Relaxed structures: ScCuSSe

Films of ScCuSSe were cut with (001), (100) or (110) faces. Each has the bulk's composition, and bare surfaces. Indices refer to the conventional cell of the ordered crystal (C2/m). The in-plane lattice was held at the bulk's, and all atoms relaxed.

The (001) surface of ScCuSSe (C2/m), 11.7 Å film, relaxed in HSE06:
16
Lattice="3.7889 0 0 -1.8944 7.0602 0 0 0 22.4787" pbc="T T F"
Se 1.894 4.665 6.408
S 1.894 1.143 7.115
Sc 0 2.958 7.069
Cu 1.894 6.853 7.486
Cu 1.894 4.476 8.869
S 0 3.186 9.515
Sc 1.894 1.379 9.687
Se 1.894 6.589 10.071
Se 1.894 1.775 12.407
Sc 1.894 6.986 12.791
S 0 5.178 12.964
Cu 1.894 3.888 13.61
Cu 1.894 1.512 14.992
S 0 0.161 15.363
Sc 0 5.407 15.409
Se 1.894 3.699 16.07

The (001) surface of ScCuSSe (C2/m), 11.7 Å film, relaxed in PBEsol:
16
Lattice="3.7386 0 0 -1.8693 6.8803 0 0 0 22.4787" pbc="T T F"
Se 1.869 4.582 6.482
S 1.869 1.039 7.14
Sc 0 2.85 7.128
Cu 1.869 6.704 7.65
Cu 1.869 4.284 8.889
S 0 3.128 9.565
Sc 1.869 1.319 9.69
Se 1.869 6.347 10.11
Se 1.869 1.804 12.369
Sc 1.869 6.833 12.789
S 0 5.024 12.914
Cu 1.869 3.867 13.589
Cu 1.869 1.447 14.828
S 0 0.232 15.338
Sc 0 5.301 15.35
Se 1.869 3.569 15.997

The (001) surface of ScCuSSe (C2/m), 11.7 Å film, relaxed in r2SCAN:
16
Lattice="3.7811 0 0 -1.8906 6.9753 0 0 0 22.4787" pbc="T T F"
Se 1.891 4.64 6.419
S 1.891 1.08 7.111
Sc 0 2.913 7.063
Cu 1.891 6.79 7.56
Cu 1.891 4.397 8.855
S 0 3.186 9.511
Sc 1.891 1.362 9.683
Se 1.891 6.481 10.077
Se 1.891 1.783 12.401
Sc 1.891 6.901 12.796
S 0 5.077 12.968
Cu 1.891 3.867 13.624
Cu 1.891 1.474 14.919
S 0 0.208 15.368
Sc 0 5.351 15.415
Se 1.891 3.624 16.059

The (110) surface of ScCuSSe (C2/m), 10.7 Å film, relaxed in HSE06:
24
Lattice="6.6136 -0.0262 0 -3.0528 6.642 0 0 0 22.7841" pbc="T T F"
S 2.093 5.274 6.382
Se 4.556 2.694 7.01
Sc 0.091 4.225 7.212
Cu 4.696 0.38 7.732
Cu 2.631 1.839 8.137
Se -1.068 6.208 8.307
Sc 3.287 4.653 8.481
S 1.198 3.265 9.173
S 2.295 6.584 10.014
Sc 0.18 5.29 10.613
Se 4.518 3.764 10.827
Cu 2.162 2.939 11.294
Cu 4.434 1.447 11.49
Se 2.078 0.622 11.957
Sc 3.364 5.738 12.171
S 1.249 4.444 12.77
S 5.398 1.121 13.612
Sc 0.257 6.376 14.303
Se -2.002 4.847 14.477
Cu 3.965 2.547 14.647
Cu 1.9 4.007 15.052
Sc 6.505 0.161 15.572
Se 2.04 1.692 15.774
S 1.451 5.754 16.403

The (110) surface of ScCuSSe (C2/m), 10.7 Å film, relaxed in PBEsol:
24
Lattice="6.4931 -0.0001 0 -2.9717 6.4809 0 0 0 22.7841" pbc="T T F"
S 2.102 5.161 6.44
Se 4.485 2.559 7.098
Sc 0.102 4.095 7.233
Cu 4.461 0.256 7.884
Cu 2.561 1.829 8.193
Se -1.054 6.075 8.319
Sc 3.23 4.533 8.564
S 1.131 3.142 9.224
S 5.285 0.018 10.022
Sc 0.212 5.196 10.6
Se 4.495 3.643 10.864
Cu 2.178 2.954 11.235
Cu 4.315 1.359 11.549
Se 1.998 0.67 11.92
Sc 3.31 5.598 12.185
S 1.208 4.296 12.763
S 5.362 1.171 13.56
Sc 0.292 6.261 14.22
Se -1.917 4.719 14.465
Cu 3.932 2.484 14.591
Cu 2.032 4.057 14.9
Sc 6.391 0.218 15.551
Se 2.008 1.755 15.687
S 1.42 5.633 16.344

The (110) surface of ScCuSSe (C2/m), 10.7 Å film, relaxed in r2SCAN:
24
Lattice="6.5985 -0.0058 0 -3.0256 6.5632 0 0 0 22.7841" pbc="T T F"
S 2.108 5.245 6.395
Se 4.56 2.624 7.033
Sc 0.112 4.149 7.207
Cu 4.615 0.326 7.815
Cu 2.639 1.83 8.152
Se -1.053 6.144 8.289
Sc 3.299 4.605 8.496
S 1.207 3.194 9.185
S 5.336 -0.003 10.016
Sc 0.2 5.236 10.607
Se 4.537 3.712 10.844
Cu 2.198 2.946 11.261
Cu 4.396 1.415 11.524
Se 2.058 0.648 11.94
Sc 3.369 5.688 12.177
S 1.259 4.364 12.769
S 5.387 1.167 13.599
Sc 0.27 6.319 14.288
Se -1.977 4.786 14.495
Cu 3.956 2.53 14.632
Cu 1.98 4.035 14.969
Sc 6.483 0.212 15.577
Se 2.035 1.737 15.751
S 1.461 5.679 16.389
